Relaxed point defects in Hf2TeS3 (P-3m1)

Each is one defect in a periodic cell, named by the atoms that it adds and removes. Nearby atoms may have rearranged, and its site needn't be the most stable one. Unless it was free, the lattice is the bulk crystal's, which may come from another functional.

One S vacancy (Hf16S23Te8, charge +2), relaxed in r2SCAN+rVV10:
47
Lattice="-7.4013 0 6.3265 3.7007 -6.4097 6.3265 0 12.8194 6.3265" pbc="T T T"
S -0.064 2.158 1.317
Te -0.017 4.267 4.431
S -1.998 1.158 4.854
S 0.07 -2.088 5.03
Hf 1.859 -3.493 6.086
Hf -0.277 0.155 6.127
Hf -1.853 -3.197 6.324
Hf 1.834 3.195 6.332
Hf 0.023 12.736 6.348
Hf -3.797 0.004 6.356
Hf -1.911 3.282 6.371
Hf -3.625 6.425 6.375
Hf 0.046 6.408 6.355
Hf -1.826 9.599 6.377
S -5.558 -1.086 7.749
S -1.847 -1.008 7.676
S -0.056 2.098 7.678
S 1.85 5.311 7.744
S -5.614 5.375 7.653
S -1.853 11.745 7.74
S -1.836 5.352 7.765
S -3.692 8.555 7.751
Te 0.096 -4.17 8.183
Te -3.778 2.168 8.241
Te 0.013 8.54 8.264
Te -3.722 -2.113 10.741
Te 0.001 4.262 10.805
Te -3.699 10.684 10.778
S -1.725 1.147 11.168
S 1.839 7.326 11.159
S -1.861 -5.354 11.254
S -0.003 -2.119 11.272
S 1.878 1.068 11.299
S -3.691 4.252 11.311
S -5.537 7.467 11.275
S -1.836 7.472 11.3
S -5.557 0.976 11.365
Hf -3.446 0.136 12.426
Hf -1.877 -3.199 12.625
Hf -1.838 3.259 12.731
Hf -3.706 6.409 12.669
Hf -0.047 6.365 12.718
Hf -5.539 9.575 12.666
S -1.852 5.339 14.116
S -3.681 8.562 14.061
Te -3.743 2.003 14.523
S -3.695 4.238 17.602

One Te vacancy (Hf16S24Te7, charge +2), loosely relaxed in r2SCAN+rVV10:
47
Lattice="-7.4013 0 6.3265 3.7007 -6.4097 6.3265 0 12.8194 6.3265" pbc="T T T"
S -0.004 2.151 1.354
S -0.009 -2.122 4.93
S -1.835 1.167 4.973
Hf -3.714 -0.044 6.241
Hf 1.82 -3.201 6.307
Hf 0.008 0.004 6.34
Hf -2.04 3.086 6.558
Hf 0.004 6.623 6.557
S -5.55 -1.066 7.649
S -1.882 -1.068 7.679
S 1.874 -1.073 7.698
S -0.004 2.193 7.708
S -5.564 5.315 7.677
S -1.791 5.303 7.68
S 1.801 5.318 7.705
S -3.688 8.557 7.66
S -1.862 11.75 7.662
Te -0.009 -4.272 8.194
Te -3.812 2.069 8.286
Te -0.003 8.671 8.272
Te -3.712 -2.132 10.691
Te -0.017 4.277 10.7
Te -3.681 10.674 10.677
S -1.856 -5.346 11.203
S -1.822 1.045 11.231
S -1.871 7.473 11.241
S 1.816 7.505 11.225
S 0.084 -2.212 11.301
S 1.951 1.02 11.302
S -5.542 1.165 11.325
S -3.785 4.208 11.314
S -5.631 7.417 11.305
Hf -1.915 -3.23 12.574
Hf -3.675 -0.064 12.606
Hf 0.008 -0.02 12.619
Hf -1.791 3.197 12.59
Hf 1.836 3.269 12.567
Hf -0.025 6.432 12.623
Hf -1.863 9.613 12.642
Hf -5.515 9.651 12.572
Hf -3.698 6.396 12.657
Hf -5.362 3.097 12.897
S -1.839 5.319 14.006
S -3.72 8.56 14.007
Te -3.588 2.079 14.624
S -3.699 4.282 17.532
Hf -3.727 6.434 18.914

One Hf vacancy (Hf15S24Te8, charge -4), loosely relaxed in r2SCAN+rVV10:
47
Lattice="-7.4013 0 6.3265 3.7007 -6.4097 6.3265 0 12.8194 6.3265" pbc="T T T"
S 0.003 2.326 1.422
Te 0.028 4.272 4.422
S -0.001 -2.119 4.935
S -1.83 1.08 4.94
Hf 1.912 -3.314 6.326
Hf -1.839 -3.201 6.323
Hf -3.817 -0.007 6.312
Hf -0.013 -0.025 6.299
Hf -5.604 3.1 6.337
Hf -1.865 3.2 6.282
Hf 1.851 3.199 6.325
Hf -3.697 6.411 6.326
Hf 0.004 6.444 6.303
S -5.367 -1.173 7.742
S -1.821 -1.057 7.692
S 1.84 -1.045 7.688
S -0.009 2.164 7.689
S -1.836 5.336 7.695
S 1.816 5.326 7.705
S -5.538 5.36 7.707
S -3.696 8.53 7.703
S -1.999 11.659 7.73
Te -0.013 -4.254 8.236
Te -3.658 2.15 8.222
Te -0.018 8.521 8.224
Te -3.686 -2.105 10.757
Te -0.03 4.267 10.75
Te -3.684 10.663 10.751
S -1.696 -5.248 11.247
S 1.673 7.581 11.227
S 0.003 -2.121 11.276
S -5.511 1.077 11.265
S -1.856 1.077 11.282
S 1.843 1.053 11.269
S -3.69 4.241 11.293
S -5.534 7.453 11.283
S -1.872 7.473 11.285
Hf 1.91 3.311 12.638
Hf -3.697 -0.027 12.675
Hf -1.822 3.212 12.695
Hf -3.682 6.437 12.674
Hf 0.126 6.422 12.665
Hf -5.612 9.719 12.651
S -1.863 5.334 14.035
S -3.686 8.537 14.031
Te -3.716 2.148 14.556
S -3.7 4.086 17.554

One Hf vacancy (Hf15S24Te8, charge -3, atomic moments summing to 0.7 μB), loosely relaxed in r2SCAN+rVV10:
47
Lattice="-7.4013 0 6.3265 3.7007 -6.4097 6.3265 0 12.8194 6.3265" pbc="T T T"
S 0.006 2.321 1.4
Te 0.031 4.257 4.409
S -0.007 -2.124 4.942
S -1.822 1.08 4.931
Hf 1.899 -3.289 6.339
Hf -1.842 -3.209 6.325
Hf -3.791 0.006 6.301
Hf -0.013 -0.02 6.302
Hf -5.593 3.118 6.323
Hf -1.865 3.198 6.286
Hf -3.697 6.41 6.323
Hf 0.004 6.436 6.297
Hf -1.791 9.697 6.328
S -5.356 -1.172 7.715
S -1.825 -1.063 7.691
S 1.841 -1.042 7.695
S -0.005 2.172 7.688
S -1.831 5.333 7.689
S 1.816 5.329 7.701
S -5.542 5.355 7.702
S -3.7 8.534 7.701
S -2.001 11.658 7.73
Te -3.676 2.148 8.22
Te 0.012 8.521 8.244
Te -0.011 -4.262 8.261
Te -3.707 -2.108 10.743
Te -3.681 10.675 10.73
Te -0.014 4.265 10.774
S -1.696 -5.247 11.241
S 0.005 -2.122 11.269
S -5.511 1.081 11.269
S -1.862 1.079 11.285
S 1.847 1.056 11.27
S -3.688 4.244 11.28
S -5.536 7.453 11.276
S -1.87 7.471 11.277
S 1.664 7.584 11.256
Hf -5.601 9.696 12.64
Hf -3.699 -0.015 12.681
Hf -5.54 3.203 12.652
Hf -1.838 3.211 12.692
Hf -3.682 6.433 12.668
Hf 0.097 6.419 12.677
S -1.872 5.334 14.04
S -3.688 8.536 14.03
Te -3.721 2.15 14.581
S -3.7 4.092 17.572

One interstitial S atom (Hf16S25Te8, charge -2), loosely relaxed in r2SCAN+rVV10:
49
Lattice="-7.4013 0 6.3265 3.7007 -6.4097 6.3265 0 12.8194 6.3265" pbc="T T T"
Hf 0.008 -0.006 0.72
S 0.009 2.498 1.461
S 0.004 0.01 3.158
Te -0.006 4.326 4.411
S -0.011 -2.494 4.853
S -2.161 1.261 4.86
Hf -0.009 0.008 5.592
Hf 1.847 -3.208 6.322
Hf -3.703 -0.002 6.326
Hf -5.537 3.214 6.328
Hf -1.851 3.22 6.325
Hf -0.006 6.417 6.323
Hf -1.845 9.594 6.345
S -1.685 -0.995 7.435
S 1.693 -0.958 7.43
S 0.004 1.998 7.447
S 1.834 5.339 7.707
S -5.523 5.387 7.733
S -1.846 5.355 7.713
S -3.726 8.534 7.717
S -5.25 -1.267 7.784
S -2.156 11.575 7.776
Te -0.046 -4.265 8.24
Te -3.663 2.163 8.234
Te 0.008 8.493 8.252
Te -3.66 -2.142 10.733
Te 0.017 4.241 10.746
Te -3.74 10.648 10.742
S -5.241 1.24 11.193
S -1.875 7.433 11.236
S -0.013 -2.093 11.252
S -1.821 1.08 11.258
S 1.862 1.069 11.252
S -3.676 4.285 11.254
S -5.555 7.461 11.254
S -2.018 -5.417 11.536
S 2.005 7.365 11.535
Hf 0.001 0.004 12.643
Hf -5.544 3.214 12.633
Hf -0.015 6.421 12.634
Hf -5.557 9.588 12.649
Hf -1.862 9.604 12.644
Hf -3.687 -0.001 12.669
Hf -1.855 3.2 12.652
Hf -3.701 6.405 12.651
S -1.879 5.326 14.036
S -3.687 8.503 14.044
Te -3.713 2.164 14.577
S -3.706 4.408 17.849

One interstitial S atom (Hf16S25Te8, charge -1, atomic moments summing to 0.7 μB), relaxed in r2SCAN+rVV10:
49
Lattice="-7.4013 0 6.3265 3.7007 -6.4097 6.3265 0 12.8194 6.3265" pbc="T T T"
Hf 0.012 -0.02 0.616
S 0.002 2.41 1.487
S 0.002 0.002 3.159
Te -0.012 4.304 4.427
S -0.003 -2.409 4.83
S -2.124 1.266 4.882
Hf -0.013 0.02 5.702
Hf 1.849 -3.205 6.322
Hf -3.701 0 6.323
Hf -0.001 6.41 6.324
Hf -5.507 3.207 6.351
Hf -1.846 3.234 6.355
S -1.706 -1.002 7.468
S 1.711 -0.973 7.477
S 0.007 2.029 7.495
S 1.847 5.349 7.711
S -5.546 5.366 7.742
S -1.85 5.365 7.728
S -3.727 8.541 7.723
S -5.278 -1.269 7.763
S -2.117 11.583 7.76
Te -0.051 -4.269 8.205
Te 0.01 8.512 8.223
Te -3.668 2.145 8.259
Te -0.001 4.236 10.715
Te -3.734 10.673 10.717
Te -3.649 -2.144 10.768
S -5.285 1.235 11.212
S -3.675 4.279 11.247
S -5.552 7.452 11.244
S -1.856 7.45 11.229
S -0.018 -2.103 11.274
S -1.838 1.077 11.267
S 1.852 1.059 11.261
S -1.996 -5.409 11.502
S 1.988 7.382 11.494
Hf -1.853 3.204 12.65
Hf 1.838 3.181 12.649
Hf -3.695 6.397 12.639
Hf -0.016 6.398 12.609
Hf -5.559 9.582 12.618
Hf -1.894 9.609 12.622
Hf -3.686 0.011 12.69
Hf -0.007 0.011 12.659
Hf -5.536 3.226 12.65
S -1.864 5.331 14.031
S -3.685 8.511 14.024
Te -3.7 2.169 14.587
S -3.708 4.381 17.802

One interstitial Te atom (Hf16S24Te9, charge -2), loosely relaxed in r2SCAN+rVV10:
49
Lattice="-7.4013 0 6.3265 3.7007 -6.4097 6.3265 0 12.8194 6.3265" pbc="T T T"
Te 0.094 4.202 4.398
S -0.139 -1.985 4.866
S -1.893 1.016 5.004
Hf 1.788 -3.139 5.972
Hf -1.889 3.203 6.152
Hf -0.011 6.38 6.236
Hf -3.669 6.396 6.369
Hf -7.323 0.028 6.533
Hf -0.044 0.028 6.473
Hf 1.826 3.238 6.462
Hf -3.788 0.038 6.626
Hf -5.572 3.094 6.696
S 3.243 -4.059 7.629
S -5.537 -1.583 7.594
S 1.782 -1.167 7.713
S -1.787 5.385 7.662
S 1.852 5.42 7.714
S -3.645 8.571 7.722
S -1.893 11.733 7.679
S -1.873 -1.118 7.79
S 0.022 2.186 7.768
S -5.488 5.341 7.879
Te -0.092 -4.263 8.102
Te 0.03 8.516 8.062
Te -3.163 2.43 8.374
Te -5.673 0.97 8.662
Te -0.056 4.229 10.735
Te -3.676 10.854 10.685
Te -3.547 -2.096 10.809
S -5.515 7.301 11.093
S 1.819 1.049 11.209
S 1.87 7.425 11.197
S -1.826 7.49 11.177
S -0.1 -2.151 11.337
S -3.684 4.198 11.327
S -1.818 -5.299 11.399
S -1.89 1.029 11.403
S -5.475 1.076 11.587
Hf -5.554 9.534 12.232
Hf 1.877 3.21 12.588
Hf -3.681 6.4 12.59
Hf 0.035 6.442 12.57
Hf -1.898 9.614 12.573
Hf -1.832 3.224 12.726
Hf -3.667 -0.041 12.863
S -3.773 8.534 13.869
S -1.836 5.37 14.014
Te -3.659 2.166 14.655
S -3.767 4.348 17.507

One interstitial Hf atom (Hf17S24Te8, charge +4), loosely relaxed in r2SCAN+rVV10:
49
Lattice="-7.4013 0 6.3265 3.7007 -6.4097 6.3265 0 12.8194 6.3265" pbc="T T T"
S 0.005 2.016 1.462
Hf -0.005 0.002 3.166
Te -0.001 4.304 4.367
S -1.74 0.995 4.847
S -0.005 -2.017 4.858
Hf 1.85 -3.206 6.319
Hf -3.701 -0.007 6.323
Hf -5.456 3.221 6.321
Hf -1.795 3.308 6.31
Hf 0.003 6.404 6.322
Hf -1.884 9.547 6.369
Hf 0.014 0.016 6.595
S -1.896 -1.076 7.736
S 1.902 -1.094 7.714
S 0.02 2.196 7.709
S -5.566 5.323 7.704
S -1.836 5.331 7.718
S 1.846 5.317 7.695
S -5.659 -0.998 7.797
S -3.719 8.547 7.752
S -1.738 11.83 7.837
Te -0.017 -4.199 8.198
Te -3.633 2.122 8.185
Te -0.004 8.514 8.262
Te -3.681 -2.214 10.763
Te 0.053 4.307 10.803
Te -3.766 10.693 10.776
S -5.664 0.99 11.135
S -1.8 -5.333 11.241
S -1.846 1.071 11.246
S -3.684 4.267 11.227
S 0.018 -2.151 11.259
S 1.856 1.091 11.283
S -5.568 7.487 11.26
S -1.837 7.498 11.273
S 1.798 7.502 11.258
Hf -3.62 -0.045 12.617
Hf -1.846 3.205 12.649
Hf -5.532 3.275 12.599
Hf -3.707 6.383 12.646
Hf 0.003 0.025 12.655
Hf -0.083 6.441 12.682
Hf -5.597 9.521 12.665
Hf -1.956 9.599 12.654
S -3.717 8.556 14.047
S -1.856 5.339 14.058
Te -3.753 2.105 14.479
S -3.721 4.209 17.596
Hf -3.715 6.394 18.706

One interstitial Hf atom (Hf17S24Te8, charge +3, atomic moments summing to 0.6 μB), relaxed in r2SCAN+rVV10:
49
Lattice="-7.4013 0 6.3265 3.7007 -6.4097 6.3265 0 12.8194 6.3265" pbc="T T T"
S 0.009 2.058 1.482
Hf -0.002 0 3.162
Te -0.005 4.304 4.368
S -0.009 -2.059 4.84
S -1.775 1.015 4.836
Hf 1.852 -3.204 6.322
Hf -3.7 -0.005 6.322
Hf -5.459 3.202 6.322
Hf -1.803 3.28 6.298
Hf -3.693 6.428 6.329
Hf 0.001 6.404 6.321
Hf -1.878 9.567 6.387
Hf 0.005 0.011 6.491
S -1.876 -1.057 7.732
S 1.882 -1.078 7.692
S 0.014 2.176 7.689
S -5.572 5.324 7.695
S -1.838 5.325 7.711
S 1.844 5.307 7.686
S -5.623 -1.016 7.808
S -3.724 8.544 7.752
S -1.773 11.8 7.864
Te -0.021 -4.202 8.2
Te -3.638 2.121 8.194
Te 0.002 8.515 8.264
Te -3.68 -2.213 10.76
Te 0.053 4.303 10.803
Te -3.763 10.697 10.767
S -5.63 1.018 11.111
S -1.823 -5.353 11.245
S -1.846 1.072 11.246
S -3.679 4.271 11.226
S 0.011 -2.149 11.257
S 1.858 1.099 11.291
S -5.565 7.492 11.264
S -1.83 7.497 11.282
S 1.816 7.488 11.285
Hf -3.63 -0.044 12.61
Hf -1.845 3.207 12.649
Hf -5.535 3.255 12.583
Hf -3.71 6.39 12.645
Hf -0.073 6.441 12.688
Hf -5.591 9.543 12.672
Hf -1.952 9.621 12.65
S -3.711 8.554 14.046
S -1.859 5.337 14.059
Te -3.752 2.108 14.481
S -3.715 4.229 17.614
Hf -3.707 6.398 18.813

S in place of one Hf atom (Hf15S25Te8, charge -2), loosely relaxed in r2SCAN+rVV10:
48
Lattice="-7.4013 0 6.3265 3.7007 -6.4097 6.3265 0 12.8194 6.3265" pbc="T T T"
S -0.037 2.128 1.327
Te 0.022 4.296 4.419
S -1.714 1.099 4.865
S -0.072 -2.189 4.956
Hf 0.008 0.061 6.167
Hf 1.848 -3.153 6.293
Hf -5.494 3.049 6.297
Hf -1.89 3.072 6.305
Hf -0.017 6.387 6.309
Hf -3.683 6.357 6.366
Hf -1.924 -3.097 6.527
S -3.739 -1.06 6.752
S 1.903 -1.067 7.666
S 0.041 2.143 7.685
S -5.553 5.306 7.693
S -1.823 5.309 7.697
S 1.833 5.328 7.702
S -3.691 8.575 7.744
S -1.881 11.754 7.66
S -5.867 -1.067 7.809
S -1.489 -1.063 7.867
Te 0.029 -4.297 8.245
Te -3.692 2.117 8.18
Te -0.053 8.515 8.237
Te -3.701 -2.101 10.733
Te -0.003 4.274 10.757
Te -3.731 10.777 10.786
S -1.986 -5.321 11.169
S -5.457 1.108 11.234
S 1.74 7.518 11.215
S 0.006 -2.146 11.26
S -1.802 1.071 11.287
S 1.842 1.064 11.277
S -3.672 4.27 11.264
S -5.554 7.544 11.327
S -1.871 7.562 11.345
Hf -5.55 3.199 12.627
Hf 1.858 3.232 12.631
Hf -3.711 6.395 12.634
Hf -3.652 -0.03 12.652
Hf -1.835 3.191 12.665
Hf -0.033 6.451 12.659
Hf -5.516 9.648 12.824
S -1.862 5.331 14.037
S -3.723 8.46 14.137
Te -3.696 2.148 14.541
S -3.669 4.205 17.594
Hf -3.727 6.473 18.796

S in place of one Hf atom (Hf15S25Te8, charge -4), loosely relaxed in r2SCAN+rVV10:
48
Lattice="-7.4013 0 6.3265 3.7007 -6.4097 6.3265 0 12.8194 6.3265" pbc="T T T"
Hf 0.018 0.022 0.076
S -0.037 2.196 1.413
Te 0.025 4.288 4.494
S -1.618 1.102 4.91
S -0.021 -2.093 4.966
S -3.721 -1.171 6.019
Hf 1.826 -3.185 6.332
Hf -5.504 3.013 6.315
Hf -1.894 3.032 6.344
Hf -1.955 -2.935 6.377
Hf -0.031 0.022 6.409
Hf 1.854 3.202 6.35
Hf -3.685 6.319 6.35
Hf 0.009 6.422 6.371
S 1.983 -1.088 7.725
S -5.53 5.308 7.703
S -1.834 5.304 7.71
S 1.866 5.363 7.743
S -3.689 8.553 7.698
S -1.987 11.724 7.668
S 0.047 2.201 7.781
S -6.01 -1.09 7.998
S -1.396 -1.112 8.02
Te -3.707 1.975 8.145
Te -0.031 -4.276 8.224
Te -0.016 8.575 8.194
Te -3.692 10.28 10.369
Te -3.701 -2.095 10.768
Te -0.013 4.281 10.754
S -2.094 -5.308 11.204
S 0.018 -2.188 11.284
S -5.469 1.117 11.331
S -1.795 1.072 11.292
S 1.864 1.059 11.293
S -3.691 4.282 11.279
S -5.595 7.523 11.337
S -1.874 7.512 11.289
S 1.763 7.534 11.281
Hf -1.853 3.219 12.644
Hf 1.861 3.245 12.622
Hf -3.717 6.473 12.632
Hf -0.048 6.501 12.641
Hf -3.663 -0.038 12.654
Hf -5.455 9.869 12.696
S -1.892 5.356 14.02
S -3.709 8.588 14.041
Te -3.654 2.165 14.56
S -3.693 4.301 17.587

S in place of one Hf atom (Hf15S25Te8, charge -1, atomic moments summing to 0.6 μB), relaxed in r2SCAN+rVV10:
48
Lattice="-7.4013 0 6.3265 3.7007 -6.4097 6.3265 0 12.8194 6.3265" pbc="T T T"
S -0.014 2.121 1.261
Te 0.081 4.289 4.368
S -1.711 1.054 4.936
S -0.083 -2.165 5.007
Hf -1.804 3.093 6.189
Hf 1.854 -3.148 6.297
Hf 0.02 0.033 6.347
Hf -3.678 6.35 6.288
Hf -0.013 6.368 6.292
Hf -1.815 -3.068 6.642
S -4.059 -0.993 7.145
S -5.511 5.251 7.628
S -1.884 11.745 7.621
S 1.984 -1.093 7.693
S 0.048 2.199 7.698
S -1.838 5.281 7.65
S 1.849 5.332 7.691
S -3.689 8.541 7.67
S -6.042 -1.047 7.844
S -1.377 -1.114 8.008
Te -3.698 2.101 8.126
Te -0.113 8.481 8.239
Te 0.114 -4.357 8.271
Te -3.751 -2.096 10.667
Te -0.009 4.281 10.7
S -1.992 -5.345 11.11
Te -3.751 11.043 11.117
S 0.029 -2.188 11.194
S 1.875 1.049 11.226
S -1.806 1.054 11.227
S -3.666 4.285 11.227
S 1.706 7.545 11.161
S -5.477 1.088 11.271
S -5.533 7.583 11.338
S -1.881 7.619 11.364
Hf -1.861 -3.337 12.454
Hf -3.644 -0.027 12.623
Hf -5.509 3.198 12.63
Hf -1.816 3.181 12.604
Hf 1.855 3.22 12.576
Hf -3.693 6.41 12.648
Hf -0.057 6.447 12.619
Hf -5.53 9.584 12.883
S -1.839 5.308 14.014
S -3.701 8.456 14.171
Te -3.654 2.129 14.52
S -3.641 4.193 17.589
Hf -3.817 6.486 18.698

S in place of one Hf atom (Hf15S25Te8, charge -3, atomic moments summing to 0.6 μB), loosely relaxed in r2SCAN+rVV10:
48
Lattice="-7.4013 0 6.3265 3.7007 -6.4097 6.3265 0 12.8194 6.3265" pbc="T T T"
S -0.033 2.172 1.406
Te 0.017 4.295 4.493
S -1.652 1.09 4.936
S -0.019 -2.1 4.972
S -3.753 -1.17 6.049
Hf 1.831 -3.167 6.331
Hf -5.511 3.032 6.309
Hf -1.875 3.041 6.333
Hf -1.954 -2.947 6.383
Hf -0.027 0.022 6.412
Hf 1.863 3.201 6.363
Hf -3.693 6.33 6.354
Hf 0.003 6.425 6.367
S 1.989 -1.091 7.726
S -5.527 5.309 7.71
S -1.84 5.315 7.732
S 1.852 5.371 7.74
S -3.685 8.578 7.691
S -1.956 11.73 7.656
S 0.044 2.198 7.783
S -6.032 -1.21 8.021
S -1.404 -1.125 8.011
Te -0.026 -4.268 8.234
Te -3.725 1.958 8.166
Te -0.011 8.625 8.221
Te -3.675 10.311 10.369
Te -3.7 -2.102 10.768
Te -0.009 4.294 10.757
S -2.065 -5.309 11.201
S 0.024 -2.18 11.292
S -5.472 1.116 11.333
S -1.79 1.074 11.286
S 1.865 1.062 11.288
S -3.701 4.278 11.271
S -5.594 7.511 11.328
S -1.867 7.518 11.301
S 1.775 7.523 11.278
Hf -1.86 3.228 12.636
Hf 1.85 3.253 12.585
Hf -3.717 6.467 12.634
Hf -3.694 -6.363 12.66
Hf -3.655 -0.023 12.657
Hf -0.046 6.514 12.665
Hf -5.447 9.829 12.659
S -1.886 5.355 14.022
S -3.716 8.574 14.044
Te -3.656 2.16 14.564
S -3.676 4.304 17.569

Hf in place of one S atom (Hf17S23Te8, charge +2), relaxed in r2SCAN+rVV10:
48
Lattice="-7.4013 0 6.3265 3.7007 -6.4097 6.3265 0 12.8194 6.3265" pbc="T T T"
S -0.016 2.135 1.409
Te -0.063 4.259 4.242
S 0.046 -2.138 5.003
S -1.866 1.07 4.962
Hf 1.868 -3.313 6.269
Hf -0.046 0.023 6.255
Hf 0.03 6.427 6.284
Hf -1.868 -3.188 6.381
Hf -3.723 -0.001 6.375
Hf -1.857 3.163 6.383
S 1.787 5.324 7.639
S -1.866 5.361 7.617
S -5.547 -1.091 7.74
S 0.009 2.165 7.696
S -5.569 5.372 7.731
S -3.707 8.558 7.684
S -1.863 11.708 7.701
S -1.767 -1.042 7.798
Te -3.715 2.191 8.245
Te -0.042 8.514 8.172
Te 0.067 -4.213 8.272
Hf 1.339 -0.901 9.638
Te -3.708 -2.138 10.748
Te -0.008 4.299 10.711
Te -3.653 10.706 10.775
S 1.811 1.055 11.092
S -0.053 -2.167 11.195
S -1.882 1.076 11.218
S -5.54 7.477 11.226
S -1.824 -5.359 11.295
S -5.526 1.042 11.316
S -3.718 4.243 11.271
S -1.812 7.507 11.302
S 1.837 7.473 11.26
Hf -3.593 -0.004 12.601
Hf -0.024 0.013 12.616
Hf -1.783 3.219 12.636
Hf 1.857 3.231 12.613
Hf -3.683 6.424 12.624
Hf -5.554 9.612 12.612
Hf -1.917 -3.226 12.682
Hf -5.447 3.152 12.701
Hf -0.004 6.382 12.684
Hf -7.37 12.781 12.668
S -3.718 8.547 14.043
S -1.861 5.342 14.054
Te -3.71 2.095 14.569
S -3.687 4.278 17.558

Hf in place of one S atom (Hf17S23Te8, charge +4), relaxed in r2SCAN+rVV10:
48
Lattice="-7.4013 0 6.3265 3.7007 -6.4097 6.3265 0 12.8194 6.3265" pbc="T T T"
S -0.028 2.137 1.353
Te -0.007 4.239 4.264
S 0.026 -2.132 4.948
S -1.879 1.107 4.936
Hf 1.836 -3.318 6.192
Hf -0.07 0.027 6.199
Hf 0.054 6.415 6.335
Hf -1.865 -3.187 6.358
Hf -3.716 -0.026 6.368
Hf -1.86 3.149 6.402
Hf -3.739 6.456 6.513
S -5.552 -1.081 7.715
S 0.002 2.131 7.695
S -5.591 5.293 7.679
S -1.827 5.34 7.677
S 1.791 5.31 7.673
S -3.669 8.587 7.721
S -1.835 11.765 7.722
S -1.778 -1.036 7.76
Te -3.733 2.188 8.223
Te -0.041 8.526 8.174
Te 0.084 -4.188 8.254
Hf 1.452 -0.927 9.613
Te -3.711 -2.128 10.724
Te -0.01 4.289 10.739
Te -3.664 10.709 10.757
S 1.739 0.992 11.116
S -1.818 -5.367 11.243
S -0.005 -2.078 11.183
S -5.562 7.465 11.247
S 1.804 7.456 11.233
S -5.526 1.053 11.286
S -1.834 1.089 11.276
S -3.718 4.235 11.291
S -1.829 7.497 11.293
Hf -3.606 0.012 12.538
Hf -1.95 -3.295 12.636
Hf -1.814 3.257 12.645
Hf -5.526 9.6 12.628
Hf -7.367 12.783 12.62
Hf -5.455 3.134 12.725
Hf 1.866 3.343 12.669
Hf -3.682 6.424 12.657
Hf -0.038 6.411 12.68
S -1.867 5.349 14.081
S -3.706 8.557 14.053
Te -3.717 2.046 14.585
S -3.703 4.249 17.558

Hf in place of one S atom (Hf17S23Te8, charge +6), relaxed in r2SCAN+rVV10:
48
Lattice="-7.4013 0 6.3265 3.7007 -6.4097 6.3265 0 12.8194 6.3265" pbc="T T T"
S -0.094 2.195 1.204
Te 0.091 4.288 4.341
S -2.064 1.251 4.736
S 0.037 -2.101 4.828
Hf 1.821 -3.478 5.89
Hf -0.304 0.142 5.872
Hf -3.794 -0.025 6.261
Hf -1.935 3.229 6.388
Hf 1.916 3.049 6.474
Hf 0.126 6.407 6.577
Hf -3.709 6.46 6.64
Hf -1.809 9.775 6.567
S -1.773 -0.964 7.555
S -0.116 2.028 7.593
S -5.659 5.286 7.573
S -5.547 -1.05 7.7
S 1.85 5.209 7.819
S -1.827 5.287 7.803
S -1.803 11.858 7.819
S -3.691 8.57 7.878
Te 0.156 -4.029 8.107
Te -3.821 2.189 8.134
Te 0.026 8.545 8.335
Hf 1.696 -0.65 9.905
Te -3.701 -2.126 10.553
Te -3.75 10.656 10.708
Te 0.01 4.233 10.885
S -1.868 -5.368 11.14
S 0.059 -1.933 11.126
S 1.799 7.264 11.097
S -5.538 1.037 11.246
S -1.635 1.147 11.23
S -1.844 7.42 11.321
S 1.86 1.121 11.422
S -3.704 4.153 11.436
S -5.568 7.405 11.374
Hf -3.456 0.061 12.26
Hf -1.997 -3.291 12.509
Hf -1.875 9.644 12.558
Hf -3.685 6.412 12.747
Hf -5.516 9.59 12.681
Hf -1.784 3.265 12.773
Hf -0.053 6.415 12.762
S -3.637 8.591 14.054
S -1.83 5.323 14.17
Te -3.881 1.67 14.641
S -3.751 4.177 17.632
Hf -3.669 6.337 18.914

Hf in place of one S atom (Hf17S23Te8, charge -2), relaxed in r2SCAN+rVV10:
48
Lattice="-7.4013 0 6.3265 3.7007 -6.4097 6.3265 0 12.8194 6.3265" pbc="T T T"
S 0.056 2.129 1.39
Te 0.089 4.199 4.227
S -1.865 1.069 4.898
S 0.063 -2.13 5.062
Hf -0.106 6.368 6.143
Hf -1.876 3.319 6.178
Hf 1.952 -3.29 6.32
Hf -1.851 -3.212 6.346
Hf -3.719 0.037 6.341
Hf -0.084 0.088 6.272
Hf -5.438 3.257 6.297
Hf 1.66 3.305 6.336
Hf -3.645 6.381 6.265
Hf -1.825 9.473 6.308
Hf -7.368 -0.048 6.368
S -5.529 -1.103 7.713
S -1.836 -1.043 7.736
S -0.042 2.127 7.739
S -5.544 5.345 7.711
S -1.857 5.35 7.659
S 1.795 5.387 7.702
S -3.707 8.536 7.702
S -1.832 11.698 7.732
Te 0.047 -4.216 8.249
Te -3.655 2.17 8.2
Te 0.012 8.483 8.192
Hf 1.546 -0.877 9.775
Te -3.731 -2.127 10.762
Te -0.03 4.278 10.781
Te -3.68 10.687 10.775
S -0.098 -2.113 11.074
S 1.785 1.152 11.075
S -5.526 7.459 11.203
S -1.844 -5.366 11.269
S -1.896 1.103 11.251
S -3.714 4.248 11.319
S -1.809 7.482 11.337
S 1.843 7.473 11.313
S -5.539 1.024 11.356
Hf -3.608 0.029 12.625
Hf -5.59 9.557 12.61
Hf -1.851 3.196 12.699
Hf 0.036 6.321 12.711
Hf -3.743 6.381 12.665
S -3.722 8.555 14.035
S -1.868 5.339 14.085
Te -3.806 2.107 14.545
S -3.693 4.27 17.579
